Relaxed point defects in BaSm2WON4 (I4/mcm)

Each is one defect in a periodic cell, named by the atoms that it adds and removes. Nearby atoms may have rearranged, and its site needn't be the most stable one. Unless it was free, the lattice is the bulk crystal's, which may come from another functional.

O in place of one W atom (Ba8N32O9Sm16W7, charge +2, atomic moments summing to 1.4 μB), loosely relaxed in r2SCAN:
72
Lattice="-6.9635 -6.9635 0 6.9635 -6.9635 0 0 0 11.3962" pbc="T T T"
O 3.456 -10.451 0.009
Sm 1.263 -9.169 0.005
Sm -2.193 -8.223 0.005
O -0.024 -6.956 0.034
Sm 2.21 -5.669 0.047
Sm -1.258 -4.751 0.032
O 3.456 -3.511 0.007
Sm 1.251 -2.207 0.002
N 0.781 -11.283 1.189
N -0.872 -9.593 1.358
N -4.351 -7.912 1.498
N -0.939 -2.615 1.493
N 4.441 -5.946 1.635
N 2.38 -8.017 1.817
N -2.35 -5.913 1.793
N 1.095 -4.604 1.832
O -0.047 -10.487 2.012
Ba 0.018 -13.848 2.745
Ba 3.434 -10.452 2.813
W -3.477 -6.93 2.843
Ba -3.398 -10.413 2.852
Ba -0.02 -7.051 2.905
W 3.498 -6.977 2.888
W 0.028 -3.489 2.854
N 4.634 -8.005 3.911
N -4.578 -5.88 3.906
N 1.043 -2.358 3.909
N -2.558 -7.91 4.164
N -0.946 -4.38 4.207
N 2.646 -6.023 4.277
N -0.443 -10.857 4.397
N 0.375 -9.984 4.395
O -0.052 -13.868 5.635
O 3.384 -10.363 5.635
Sm -1.268 -2.255 5.641
O -3.53 -10.364 5.691
Sm -4.785 -8.25 5.651
O -0.014 -7.001 5.686
Sm -2.148 -5.734 5.723
Sm 1.29 -4.725 5.727
Sm 1.415 -11.802 5.804
Sm 2.224 -8.204 5.779
Sm 4.783 -5.829 5.751
Sm -1.427 -9.093 5.88
N 4.352 -7.869 7.13
N -1.019 -11.404 7.223
N -4.331 -6.074 7.201
N 0.901 -2.556 7.203
N 0.994 -9.413 7.321
N 2.363 -5.919 7.476
N -1.081 -4.573 7.462
N -2.367 -8.021 7.599
W -0.002 -10.473 8.499
W 3.46 -6.953 8.547
Ba -0.01 -0.025 8.49
W -3.49 -6.987 8.605
Ba 0.001 -6.958 8.649
Ba -3.49 -3.491 8.557
W -0.049 -3.483 8.55
Ba 3.44 -3.493 8.579
N 1.046 -11.565 9.563
N -1.109 -2.391 9.601
N -4.596 -8.019 9.66
N 4.533 -5.951 9.662
N -0.965 -9.534 9.785
N 2.534 -7.955 9.821
N -2.608 -6.018 9.948
N 0.908 -4.376 9.912
Sm -1.297 -11.677 11.322
Sm -4.767 -5.691 11.322
Sm 4.766 -8.233 11.378
O -0.008 -0.064 11.374

O in place of one W atom (Ba8N32O9Sm16W7, charge +4), loosely relaxed in r2SCAN:
72
Lattice="-6.9635 -6.9635 0 6.9635 -6.9635 0 0 0 11.3962" pbc="T T T"
O 0.017 -13.889 0.026
O -3.45 -10.457 0.032
O 3.457 -10.46 0.01
Sm 4.76 -8.212 0.016
O -0.045 -7.028 0.028
Sm 2.255 -5.644 0.039
Sm -1.25 -4.712 0.022
Sm 1.245 -2.204 0.015
N 0.826 -11.233 1.22
N -0.776 -9.572 1.424
N -4.418 -7.927 1.574
N -1.002 -2.479 1.635
N 2.451 -7.961 1.732
N -2.413 -5.925 1.693
N 4.515 -5.887 1.723
N 1.008 -4.493 1.672
O 0.139 -10.377 1.965
Ba -3.481 -10.389 2.847
Ba 3.462 -10.421 2.829
Ba -6.943 -6.946 2.82
W -3.483 -6.915 2.842
Ba -0.002 -6.97 2.856
W 3.493 -6.927 2.902
W -0.001 -3.469 2.86
N -4.552 -5.848 3.935
N 1.013 -2.429 4.024
N -0.119 -10.546 4.13
N -2.525 -7.903 4.135
N 4.521 -7.898 4.115
N 2.508 -5.927 4.128
N -0.992 -4.423 4.138
N -0.919 -11.338 4.286
O 3.307 -10.289 5.613
O -0.018 -7.082 5.649
O -0.003 -13.815 5.666
O -3.465 -10.407 5.681
Sm -4.768 -8.219 5.673
Sm -2.128 -5.769 5.703
Sm 1.285 -4.663 5.712
Sm -1.259 -2.253 5.668
Sm 2.268 -8.138 5.822
Sm 4.659 -5.842 5.839
Sm 1.431 -11.773 5.868
Sm -1.368 -9.086 5.904
N 0.93 -9.461 7.202
N -4.308 -6.022 7.225
N -1.051 -11.455 7.308
N 4.464 -7.948 7.308
N 2.492 -5.985 7.316
N 0.983 -2.497 7.287
N -1.009 -4.507 7.369
N -2.382 -8.006 7.527
W 0.002 -10.473 8.5
Ba 0.006 -0.023 8.536
W -3.46 -6.969 8.596
W 3.486 -6.963 8.569
Ba 0.02 -6.938 8.604
Ba -3.446 -3.483 8.556
W 0.002 -3.479 8.558
Ba 3.469 -3.486 8.585
N 1.081 -11.52 9.581
N -4.515 -7.965 9.748
N 2.479 -7.985 9.73
N -0.942 -9.504 9.788
N 4.486 -5.989 9.789
N 1.006 -4.46 9.792
N -0.998 -2.459 9.763
N -2.519 -5.989 9.872
Sm -1.293 -11.701 11.322
Sm 1.29 -9.125 11.316
Sm -4.702 -5.716 11.302
Sm -2.195 -8.187 11.358

O in place of one W atom (Ba8N32O9Sm16W7, charge -2), loosely relaxed in r2SCAN:
72
Lattice="-6.9635 -6.9635 0 6.9635 -6.9635 0 0 0 11.3962" pbc="T T T"
Sm -2.21 -8.264 0.011
O -0.008 -6.893 0.004
Sm -4.805 -5.697 0.006
Sm -1.259 -4.734 0.002
O -3.433 -3.478 0.007
O 3.451 -3.475 0.013
Sm 1.235 -2.244 0.018
O 0.01 -0.058 0.007
N 0.881 -11.271 1.316
N -0.798 -9.539 1.31
N -2.506 -5.983 1.601
N 4.452 -5.991 1.602
N 1.019 -4.48 1.645
N -0.99 -2.479 1.628
N -4.521 -8.001 1.676
N 2.425 -8.01 1.718
O -0.366 -10.781 1.917
Ba -0.003 -13.783 2.811
Ba 3.346 -10.461 2.818
Ba -3.332 -10.441 2.81
Ba -0.022 -7.101 2.819
W -3.497 -6.976 2.835
W 3.47 -6.972 2.86
W -0.003 -3.487 2.854
N -2.488 -7.973 4.035
N 4.507 -7.979 4.024
N -4.498 -5.965 4.031
N 2.47 -5.935 4.034
N -1.04 -4.521 4.012
N 0.988 -2.497 4.1
N -0.525 -10.973 4.531
N 0.489 -9.955 4.491
Sm 2.005 -8.443 5.571
Sm 4.95 -5.491 5.598
Sm 1.31 -11.762 5.727
Sm -1.313 -9.131 5.725
Sm -4.749 -8.237 5.696
O -0.003 -6.969 5.667
Sm -2.207 -5.682 5.706
Sm 1.301 -4.775 5.691
O -3.484 -3.487 5.667
O 3.461 -3.474 5.679
Sm -1.294 -2.177 5.68
O -0.003 -0.006 5.676
N -0.976 -4.452 7.288
N 4.51 -7.994 7.355
N -2.498 -7.949 7.385
N -4.468 -5.974 7.385
N 2.448 -5.929 7.364
N 1.037 -2.435 7.385
N -1.051 -11.485 7.463
N 1.064 -9.379 7.459
W 3.482 -6.96 8.518
W 0.008 -3.467 8.545
Ba -0.01 -13.912 8.566
W 0.004 -10.434 8.557
Ba 3.482 -10.43 8.563
W -3.473 -6.951 8.601
Ba 0.016 -6.957 8.563
Ba 3.49 -3.49 8.567
N 1.009 -11.46 9.741
N -1.021 -9.421 9.733
N -2.435 -5.917 9.743
N 2.507 -7.927 9.795
N 4.468 -5.982 9.764
N 1.002 -4.451 9.782
N -0.994 -2.471 9.762
N -4.451 -7.935 9.867
Sm -1.226 -11.648 11.338
Sm 1.238 -9.219 11.393
Sm 4.731 -8.205 11.392
Sm 2.232 -5.722 11.379

O in place of one W atom (Ba8N32O9Sm16W7, charge -4), loosely relaxed in r2SCAN:
72
Lattice="-6.9635 -6.9635 0 6.9635 -6.9635 0 0 0 11.3962" pbc="T T T"
Sm 4.751 -8.237 0.033
Sm 1.268 -2.233 -0.001
Sm -1.068 -11.647 0.167
Sm 1.175 -9.373 0.172
N -0.953 -9.519 1.023
N 1.101 -11.562 1.384
N 0.885 -4.391 1.482
N -2.489 -5.972 1.614
N -4.497 -7.984 1.656
N 2.479 -8.005 1.692
N 4.518 -5.974 1.685
N -1.119 -2.372 1.836
Ba 0.044 -13.725 2.843
Ba 3.273 -10.492 2.843
Ba -3.295 -10.417 2.758
Ba -0.033 -7.144 2.768
W -3.485 -6.967 2.835
W -0.03 -3.47 2.845
W 3.463 -6.951 2.871
O -0.34 -10.139 3.731
N 2.377 -5.851 3.88
N -2.442 -7.997 3.961
N -0.979 -4.571 4.015
N 1.038 -2.563 4.093
N -4.432 -6.016 4.17
N 4.362 -7.852 4.257
N -0.796 -11.365 4.375
N 0.886 -9.651 4.368
Sm 1.251 -4.736 5.635
Sm 1.221 -11.662 5.74
Sm -1.243 -9.236 5.675
Sm -4.764 -8.196 5.671
Sm 2.137 -8.233 5.668
O 0.062 -6.937 5.669
Sm -2.25 -5.683 5.673
Sm 4.741 -5.642 5.689
O -3.421 -3.502 5.699
O 3.481 -3.524 5.67
Sm -1.275 -2.2 5.711
O 0.01 -0.085 5.699
N -2.584 -7.864 7.113
N 2.599 -6.069 7.159
N -0.987 -4.44 7.256
N 1.018 -2.453 7.34
N -0.982 -11.49 7.356
N 1.054 -9.456 7.356
N 4.611 -8.081 7.519
N -4.563 -5.897 7.456
W -0.021 -10.416 8.541
W -3.477 -6.96 8.505
Ba 0.027 -6.972 8.499
W 0.022 -3.495 8.52
Ba 3.496 -3.504 8.524
Ba 0.01 -13.907 8.607
Ba 3.466 -10.451 8.594
W 3.516 -6.994 8.559
N -1.126 -9.299 9.484
N -2.402 -5.958 9.645
N 1.088 -4.583 9.556
N -4.445 -8.011 9.707
N 0.932 -11.363 9.84
N 2.481 -7.953 9.778
N 4.475 -5.958 9.77
N -0.901 -2.579 9.887
Sm -2.21 -8.18 11.342
Sm 2.217 -5.693 11.349
O -0.01 -6.78 11.356
Sm -4.711 -5.714 11.393
Sm -1.249 -4.743 11.376
O -3.327 -3.484 11.377
O 3.257 -3.529 11.362
O -0.014 -0.157 11.377

O in place of one W atom (Ba8N32O9Sm16W7, charge -6), loosely relaxed in r2SCAN:
72
Lattice="-6.9635 -6.9635 0 6.9635 -6.9635 0 0 0 11.3962" pbc="T T T"
Sm 4.702 -8.237 0.029
Sm -1.086 -11.686 0.141
Sm 1.092 -9.38 0.268
N -1.072 -9.588 0.994
N 1.081 -11.565 1.357
N 0.909 -4.405 1.537
N -4.482 -7.969 1.587
N 2.514 -7.954 1.624
N -2.504 -5.929 1.626
N 4.534 -5.963 1.712
N -1.078 -2.378 1.748
Ba -0.041 -6.923 2.72
Ba -3.223 -10.439 2.792
W -3.503 -6.962 2.81
W -0.018 -3.428 2.842
Ba 0.012 -13.68 2.888
Ba 3.272 -10.474 2.855
W 3.487 -6.964 2.883
O 0.271 -9.238 3.465
N -2.446 -7.989 3.913
N 2.46 -5.861 3.951
N 1.047 -2.464 4.016
N -4.438 -6 4.146
N -0.96 -4.486 4.078
N 4.462 -7.879 4.191
N 1.244 -9.598 4.386
N -0.959 -11.45 4.582
Sm -0.978 -9.196 5.39
O 0.174 -6.999 5.625
Sm 1.058 -11.704 5.658
Sm -4.725 -8.269 5.675
Sm -2.34 -5.652 5.677
Sm 4.65 -5.659 5.702
Sm 1.225 -4.777 5.672
O 3.259 -3.576 5.723
O -3.302 -3.494 5.732
Sm -1.226 -2.218 5.707
O 0.1 -0.199 5.739
Sm 2.305 -8.241 5.808
N -2.532 -7.867 7.09
N 1.026 -9.545 7.325
N -1 -4.528 7.297
N 0.972 -2.51 7.326
N 2.456 -6.03 7.367
N -4.532 -5.904 7.42
N -1.033 -11.633 7.499
N 4.506 -8.057 7.451
W -0.06 -10.463 8.542
W -3.469 -6.987 8.471
Ba -0.005 -7.021 8.501
W -0.023 -3.529 8.53
Ba 3.479 -3.527 8.516
Ba 3.417 -10.482 8.594
W 3.463 -7.015 8.613
Ba -0.001 -0.011 8.586
N -1.163 -9.339 9.495
N -4.46 -8.054 9.655
N -2.431 -5.981 9.656
N 0.992 -4.565 9.673
N 0.927 -11.382 9.841
N 2.429 -8.028 9.773
N -0.989 -2.558 9.818
N 4.418 -6.033 9.887
Sm -2.264 -8.2 11.336
O 3.202 -3.555 11.349
O -0.05 -6.818 11.363
Sm -4.731 -5.723 11.379
Sm 2.213 -5.699 11.376
Sm -1.269 -4.734 11.355
O -3.327 -3.507 11.376
Sm 1.237 -2.246 11.39
O -0.011 -0.171 11.355

O in place of one W atom (Ba8N32O9Sm16W7, charge +3, atomic moments summing to 0.7 μB), loosely relaxed in r2SCAN:
72
Lattice="-6.9635 -6.9635 0 6.9635 -6.9635 0 0 0 11.3962" pbc="T T T"
Sm -2.157 -8.194 0.012
Sm 4.759 -8.219 0.008
O -0.004 -6.986 0.017
Sm 2.233 -5.667 0.042
Sm -1.245 -4.704 0.021
O 3.471 -3.478 0.029
Sm 1.261 -2.195 0.012
O 0.01 -0.014 0.011
N 0.818 -11.261 1.258
N -0.836 -9.583 1.447
N -4.401 -7.908 1.565
N -0.989 -2.513 1.61
N 2.484 -7.943 1.687
N -2.389 -5.914 1.732
N 4.509 -5.865 1.746
N 1.014 -4.53 1.717
O 0.289 -10.19 1.981
Ba -3.48 -10.387 2.831
Ba 3.441 -10.425 2.82
Ba -6.938 -6.938 2.784
Ba 0.007 -7.012 2.855
W -3.475 -6.916 2.854
W 3.501 -6.933 2.898
W -0.003 -3.48 2.867
N -4.558 -5.871 3.954
N 1.024 -2.425 4.01
N -0.123 -10.545 4.055
N -2.541 -7.929 4.146
N 4.561 -7.916 4.063
N -0.91 -11.352 4.181
N 2.506 -5.982 4.167
N -0.99 -4.413 4.17
O 3.217 -10.251 5.579
O -0.041 -7.109 5.646
O -0.008 -13.855 5.665
O -3.45 -10.458 5.674
Sm -4.778 -8.183 5.669
Sm -2.092 -5.81 5.708
Sm 1.314 -4.637 5.711
Sm -1.238 -2.225 5.66
Sm 2.245 -8.122 5.829
Sm 4.669 -5.835 5.836
Sm 1.431 -11.748 5.864
Sm -1.383 -9.134 5.912
N 0.916 -9.439 7.237
N -4.311 -6.016 7.223
N -1.047 -11.448 7.299
N 4.453 -7.928 7.274
N 2.467 -5.966 7.346
N 0.979 -2.507 7.261
N -1.017 -4.52 7.375
N -2.397 -8.018 7.521
W -0.003 -10.47 8.514
Ba -3.449 -3.482 8.546
W -0.004 -3.478 8.549
Ba -0.002 -0.015 8.549
W -3.468 -6.972 8.602
W 3.481 -6.96 8.57
Ba 0.012 -6.948 8.62
Ba 3.463 -3.487 8.614
N 1.094 -11.509 9.584
N -4.55 -7.975 9.708
N 2.483 -7.998 9.719
N -1.026 -2.449 9.713
N -0.944 -9.502 9.804
N 4.476 -5.993 9.797
N 0.977 -4.447 9.814
N -2.53 -6.006 9.892
Sm 1.28 -9.16 11.335
Sm -4.718 -5.672 11.344
Sm -1.286 -11.685 11.388
O -3.454 -3.485 11.381

O in place of one W atom (Ba8N32O9Sm16W7, charge +1, atomic moments summing to 0.6 μB), loosely relaxed in r2SCAN:
72
Lattice="-6.9635 -6.9635 0 6.9635 -6.9635 0 0 0 11.3962" pbc="T T T"
Sm 1.255 -9.18 0.035
Sm -2.152 -8.227 0.042
O -0.011 -6.909 0.025
Sm 2.205 -5.666 0.043
Sm -1.257 -4.746 0.031
O -3.459 -3.487 -0.001
O 3.4 -3.525 -0.001
N 0.796 -11.301 1.17
N -0.898 -9.571 1.334
N -4.356 -7.9 1.505
N -0.931 -2.625 1.493
N 4.441 -5.944 1.637
N 2.393 -8.018 1.817
N -2.347 -5.91 1.801
N 1.102 -4.619 1.854
O -0.029 -10.463 2.051
Ba 0.028 -13.81 2.735
Ba 3.411 -10.455 2.817
Ba -3.366 -10.415 2.837
W -3.472 -6.931 2.849
Ba -0.012 -7.092 2.898
W 3.506 -6.977 2.891
W 0.035 -3.492 2.858
N 4.655 -8.001 3.899
N -4.566 -5.886 3.924
N 1.048 -2.353 3.913
N -2.555 -7.923 4.163
N -0.949 -4.37 4.219
N 0.338 -10.041 4.342
N 2.656 -6.032 4.287
N -0.496 -10.926 4.355
O -0.045 -13.863 5.645
O 3.352 -10.322 5.624
Sm -1.264 -2.243 5.639
O -3.515 -10.383 5.692
Sm -4.774 -8.249 5.651
O -0.019 -7.004 5.679
Sm -2.14 -5.757 5.725
Sm 4.799 -5.799 5.744
Sm 1.297 -4.725 5.721
Sm 1.388 -11.783 5.793
Sm 2.222 -8.208 5.788
Sm -1.399 -9.131 5.867
N 4.35 -7.858 7.127
N -4.328 -6.052 7.204
N 0.902 -2.561 7.187
N -1.028 -11.407 7.264
N 0.991 -9.402 7.341
N 2.349 -5.913 7.485
N -1.084 -4.574 7.453
N -2.376 -8.015 7.566
W -0.001 -10.467 8.515
W -0.053 -3.481 8.541
Ba -0.017 -0.016 8.499
W -3.492 -6.988 8.601
W 3.454 -6.949 8.551
Ba -3.491 -3.491 8.554
Ba 3.444 -3.491 8.588
Ba -0.005 -6.96 8.656
N 1.05 -11.559 9.578
N -4.616 -8.022 9.631
N -1.117 -2.389 9.579
N 4.52 -5.953 9.677
N -0.969 -9.523 9.793
N 2.527 -7.958 9.818
N -2.609 -6.015 9.939
N 0.898 -4.371 9.905
Sm -4.759 -5.666 11.344
Sm -1.285 -11.657 11.351
Sm 4.773 -8.234 11.376
Sm 1.262 -2.202 11.394
O -0.029 -0.115 11.366

O in place of one W atom (Ba8N32O9Sm16W7, charge -1, atomic moments summing to 0.7 μB), loosely relaxed in r2SCAN:
72
Lattice="-6.9635 -6.9635 0 6.9635 -6.9635 0 0 0 11.3962" pbc="T T T"
Sm 1.239 -9.216 0.012
Sm -2.214 -8.28 0.019
Sm 4.738 -8.22 0.002
O 0.005 -6.893 0.004
Sm -4.815 -5.699 0.009
Sm -1.267 -4.744 0.002
O -3.428 -3.468 0.006
O 3.447 -3.477 0.007
Sm 1.241 -2.24 0.023
O 0.008 -0.053 0.003
N 0.88 -11.275 1.323
N -0.81 -9.553 1.317
N -2.533 -6.007 1.571
N 4.438 -6.004 1.598
N -0.983 -2.48 1.623
N -4.544 -8.026 1.712
N 1.034 -4.487 1.662
N 2.4 -8.035 1.77
O -0.367 -10.801 1.926
Ba -0.007 -13.785 2.826
Ba 3.354 -10.471 2.826
Ba -3.334 -10.448 2.828
Ba -0.031 -7.094 2.828
W -3.504 -6.985 2.836
W 3.468 -6.98 2.868
W -0.003 -3.492 2.851
N -2.483 -7.974 4.034
N 4.515 -7.965 4.043
N -4.494 -5.968 4.04
N -1.052 -4.536 3.983
N 2.504 -5.945 4.08
N 0.964 -2.519 4.135
N -0.481 -10.928 4.505
N 0.47 -9.975 4.475
Sm 2.098 -8.349 5.644
Sm 1.32 -11.771 5.738
O 3.492 -10.43 5.668
Sm -1.327 -9.124 5.735
Sm -4.751 -8.236 5.701
O 6.944 -6.975 5.676
O 0.015 -6.95 5.669
Sm -2.201 -5.682 5.701
Sm 4.82 -5.629 5.708
Sm 1.276 -4.745 5.687
O 3.459 -3.489 5.68
Sm -1.264 -2.204 5.673
N 4.491 -7.943 7.294
N 2.481 -5.933 7.326
N -0.958 -4.429 7.255
N -1.021 -11.454 7.372
N 1.042 -9.395 7.385
N -2.503 -7.945 7.376
N -4.477 -5.976 7.39
N 1.051 -2.422 7.407
W 0.005 -10.431 8.536
W 3.482 -6.956 8.525
W 0.009 -3.461 8.544
Ba -0.001 -13.914 8.564
Ba -3.479 -10.442 8.567
Ba 3.486 -10.431 8.556
W -3.468 -6.943 8.6
Ba 0.012 -6.948 8.559
N 1.004 -11.45 9.724
N -1.018 -9.424 9.714
N 4.484 -5.964 9.729
N -2.414 -5.891 9.703
N -1.005 -2.458 9.743
N 2.505 -7.933 9.788
N 1 -4.451 9.778
N -4.429 -7.914 9.894
Sm -1.226 -11.654 11.344
Sm 2.218 -5.711 11.387

O in place of one W atom (Ba8N32O9Sm16W7, charge -3, atomic moments summing to 0.8 μB), loosely relaxed in r2SCAN:
72
Lattice="-6.9635 -6.9635 0 6.9635 -6.9635 0 0 0 11.3962" pbc="T T T"
Sm 4.756 -8.237 0.03
Sm -4.752 -5.693 0.03
Sm 1.275 -2.23 0.007
Sm -1.137 -11.651 0.075
Sm 1.198 -9.309 0.083
N -0.907 -9.554 1.124
N 0.963 -11.415 1.305
N 0.893 -4.395 1.473
N -2.521 -5.951 1.612
N -4.529 -7.96 1.668
N 2.485 -7.997 1.664
N 4.517 -5.972 1.664
N -1.112 -2.379 1.825
Ba -3.293 -10.42 2.782
Ba -0.027 -7.148 2.782
W -3.489 -6.965 2.843
W -0.024 -3.477 2.842
Ba 0.014 -13.75 2.858
Ba 3.299 -10.462 2.853
W 3.46 -6.945 2.855
O -0.334 -10.138 3.733
N 2.376 -5.854 3.876
N -2.452 -7.984 3.99
N -0.982 -4.568 4.013
N -4.456 -5.989 4.125
N 1.034 -2.561 4.091
N 4.367 -7.855 4.231
N -0.791 -11.367 4.373
N 0.894 -9.653 4.363
Sm 1.249 -4.737 5.636
Sm 1.228 -11.665 5.731
Sm -1.233 -9.239 5.679
Sm -4.758 -8.205 5.677
Sm 2.14 -8.228 5.665
O 0.054 -6.936 5.673
Sm -2.24 -5.691 5.68
Sm 4.741 -5.643 5.687
O -3.412 -3.507 5.694
O 3.479 -3.524 5.672
Sm -1.273 -2.204 5.707
O 0.015 -0.094 5.696
N -2.557 -7.895 7.175
N 2.597 -6.069 7.15
N -0.986 -4.45 7.273
N 1.025 -2.459 7.349
N -0.987 -11.489 7.358
N 1.044 -9.452 7.352
N -4.538 -5.924 7.432
N 4.607 -8.081 7.509
W -0.008 -10.433 8.537
W -3.474 -6.965 8.526
Ba 0.02 -6.974 8.501
W 3.512 -6.994 8.543
W 0.028 -3.5 8.528
Ba 3.498 -3.5 8.519
Ba -6.95 -6.953 8.595
Ba -3.486 -3.494 8.583
N -1.086 -9.349 9.574
N 1.095 -4.586 9.57
N -4.442 -7.996 9.749
N -2.417 -5.969 9.69
N 0.972 -11.404 9.783
N 2.472 -7.946 9.76
N 4.463 -5.957 9.76
N -0.896 -2.582 9.896
Sm -2.181 -8.212 11.35
Sm 2.223 -5.696 11.346
O -0.028 -6.847 11.367
Sm -1.257 -4.745 11.386
O -3.367 -3.486 11.379
O 3.331 -3.508 11.373
O -0.002 -0.112 11.383

O in place of one W atom (Ba8N32O9Sm16W7, charge -5, atomic moments summing to 0.8 μB), loosely relaxed in r2SCAN:
72
Lattice="-6.9635 -6.9635 0 6.9635 -6.9635 0 0 0 11.3962" pbc="T T T"
Sm 4.722 -8.228 0.028
Sm -1.082 -11.654 0.148
Sm 1.111 -9.365 0.236
N -1.057 -9.557 1.097
N 1.083 -11.524 1.342
N 0.89 -4.393 1.514
N -4.488 -7.96 1.597
N 2.498 -7.956 1.628
N -2.51 -5.923 1.63
N 4.533 -5.964 1.704
N -1.087 -2.352 1.781
Ba -0.055 -6.883 2.7
Ba 3.338 -10.479 2.805
Ba -3.232 -10.431 2.795
W -3.506 -6.958 2.818
W -0.015 -3.417 2.843
Ba 0.008 -13.679 2.878
W 3.479 -6.958 2.874
O 0.264 -9.19 3.5
N 2.444 -5.852 3.93
N -2.457 -7.966 3.955
N 1.056 -2.464 4.019
N -4.455 -5.979 4.125
N -0.961 -4.479 4.076
N 4.433 -7.877 4.201
N 1.215 -9.626 4.317
N -0.952 -11.42 4.587
Sm -1.052 -9.21 5.458
O 0.196 -7.05 5.616
Sm 1.05 -11.725 5.675
Sm -4.727 -8.26 5.682
Sm 4.662 -5.665 5.699
Sm -2.353 -5.644 5.677
Sm 1.237 -4.78 5.668
O 3.278 -3.567 5.726
O -3.354 -3.492 5.706
Sm -1.228 -2.215 5.703
O 0.071 -0.184 5.734
Sm 2.319 -8.248 5.804
N -2.517 -7.907 7.13
N 1.016 -9.56 7.3
N 2.465 -6.055 7.34
N -1.012 -4.529 7.295
N 0.963 -2.511 7.315
N -4.526 -5.946 7.386
N -1.034 -11.631 7.503
N 4.486 -8.084 7.45
W -0.045 -10.479 8.546
W -3.468 -6.998 8.478
Ba -0.007 -7.026 8.499
W -0.02 -3.533 8.524
Ba 3.484 -3.532 8.521
Ba 3.422 -10.495 8.59
W 3.461 -7.023 8.612
Ba 0.002 -0.021 8.589
N -1.128 -9.378 9.564
N 1.013 -4.574 9.646
N -4.463 -8.06 9.655
N -2.441 -5.988 9.67
N 0.955 -11.417 9.807
N 2.416 -8.03 9.766
N -0.967 -2.562 9.828
N 4.42 -6.037 9.882
Sm -2.246 -8.213 11.343
Sm -1.274 -4.736 11.342
O -0.049 -6.826 11.36
Sm -4.736 -5.736 11.39
Sm 2.217 -5.696 11.369
O -3.322 -3.483 11.372
O 3.236 -3.543 11.358
Sm 1.252 -2.242 11.388
O 0.001 -0.151 11.362

N in place of one Ba atom (Ba7N33O8Sm16W8, charge +1), loosely relaxed in r2SCAN:
72
Lattice="-6.9635 -6.9635 0 6.9635 -6.9635 0 0 0 11.3962" pbc="T T T"
Sm -1.217 -11.775 0.005
Sm -2.279 -8.312 0.034
Sm 4.79 -8.182 0.03
Sm 2.306 -5.628 0.039
Sm -1.3 -4.695 0.023
O -0.165 -7.127 0.073
N 1.088 -11.094 1.364
N 4.361 -5.943 1.529
N -4.351 -8.203 1.609
N -2.712 -5.958 1.624
N 0.919 -4.525 1.64
N -1.027 -2.509 1.581
N 2.395 -7.958 1.721
N -1.194 -9.569 1.954
W 0.067 -10.574 2.796
Ba 3.483 -10.381 2.795
Ba -0.097 -6.964 2.839
W -3.778 -6.949 2.763
W -0.022 -3.457 2.84
W 3.47 -6.968 2.851
Ba 3.398 -3.53 2.893
N 0.391 -13.228 3.58
N -5.294 -5.893 3.579
N -0.493 -12.252 3.782
N 2.418 -5.991 4.034
N -1.073 -4.482 3.987
N 4.295 -8.05 4.145
N 0.854 -9.581 4.165
N -2.86 -7.633 4.234
N 1.047 -2.667 4.176
O -2.936 -10.603 5.474
O -3.495 -3.662 5.631
Sm -1.314 -2.226 5.612
Sm -1.29 -9.076 5.733
Sm -5.003 -8.123 5.676
Sm 2.228 -8.059 5.679
O -0.02 -6.885 5.665
Sm 4.858 -5.783 5.69
Sm 1.165 -4.737 5.69
Sm 1.352 -11.517 5.797
Sm -2.178 -5.681 5.768
O -0.09 -0.22 5.887
N -0.8 -11.426 7.192
N -4.39 -6.057 7.157
N 4.402 -8.013 7.3
N 2.486 -5.954 7.288
N -0.929 -4.453 7.319
N 1.214 -2.607 7.344
N 1.077 -9.356 7.363
N -2.336 -7.999 7.478
Ba -3.414 -10.458 8.547
W 0.074 -10.425 8.525
W -3.459 -6.969 8.538
Ba -6.941 -6.949 8.544
W 3.503 -6.93 8.524
Ba 0.018 -6.924 8.629
W 0.076 -3.462 8.55
Ba -3.405 -3.436 8.557
N 1.173 -11.463 9.567
N 4.604 -5.911 9.62
N -2.522 -5.903 9.735
N -0.904 -2.381 9.723
N -4.453 -7.954 9.782
N 0.978 -4.484 9.814
N -0.922 -9.569 9.894
N 2.543 -7.84 9.854
O 0.093 -13.826 11.337
Sm -4.739 -5.663 11.286
O 3.479 -3.536 11.349
O -3.33 -3.43 11.339
Sm 1.239 -9.074 11.358
Sm 1.175 -2.172 11.391

N in place of one Ba atom (Ba7N33O8Sm16W8, charge -1), loosely relaxed in r2SCAN:
72
Lattice="-6.9635 -6.9635 0 6.9635 -6.9635 0 0 0 11.3962" pbc="T T T"
Sm -2.157 -8.281 0.044
Sm 4.753 -8.232 0.036
O -0.053 -7.024 0.024
Sm 2.284 -5.701 0.028
Sm -1.272 -4.716 0
Sm 1.217 -2.226 0.018
Sm -1.173 -11.814 0.083
Sm 1.283 -9.279 0.061
N -4.276 -8.136 1.498
N 1.151 -11.438 1.551
N -0.927 -9.618 1.566
N -2.501 -6.012 1.588
N 4.458 -5.937 1.642
N 0.982 -4.488 1.642
N -1.065 -2.571 1.592
N 2.482 -7.939 1.655
W -3.588 -6.981 2.742
N 0.941 -12.244 2.776
Ba -0.016 -6.96 2.821
Ba -3.466 -3.474 2.841
W 0 -3.454 2.846
Ba 3.459 -3.5 2.83
W 3.507 -6.972 2.87
W -0.041 -10.519 3.003
N -4.968 -5.882 3.44
N 2.468 -5.954 4.043
N -0.987 -4.511 4.021
N 0.888 -9.372 4.075
N 1.031 -2.545 4.127
N 4.308 -8.056 4.175
N -2.703 -7.735 4.232
N -1.266 -11.094 4.277
O -3.655 -3.853 5.589
Sm -1.095 -1.978 5.593
Sm 1.21 -11.825 5.683
Sm -1.164 -9.149 5.727
Sm -4.649 -8.368 5.718
Sm 2.209 -8.136 5.698
O 0.062 -6.989 5.692
O 6.854 -6.911 5.742
Sm -2.201 -5.653 5.726
Sm 4.674 -5.638 5.712
Sm 1.212 -4.717 5.705
O 3.356 -3.489 5.779
N -4.486 -6.137 7.191
N -1.011 -11.452 7.348
N 0.994 -9.46 7.301
N 4.444 -8.062 7.34
N 2.499 -6.005 7.315
N -0.948 -4.536 7.33
N -2.418 -8.048 7.43
N 1.015 -2.487 7.374
W 0.029 -10.477 8.549
W -3.483 -7.014 8.529
Ba -3.471 -3.509 8.505
Ba -0.006 -0.03 8.545
Ba 0.016 -6.983 8.613
W 3.489 -7.012 8.559
W 0 -3.499 8.56
Ba 3.503 -3.532 8.617
N 1.076 -11.488 9.73
N -4.489 -8.001 9.75
N -2.55 -5.938 9.744
N -0.94 -9.501 9.793
N 2.475 -7.985 9.785
N 4.522 -6.03 9.765
N 0.981 -4.489 9.804
N -1.021 -2.493 9.753
O -6.882 -7.009 11.312
Sm -4.723 -5.831 11.297
O 3.524 -10.399 11.371
O 3.468 -3.608 11.38
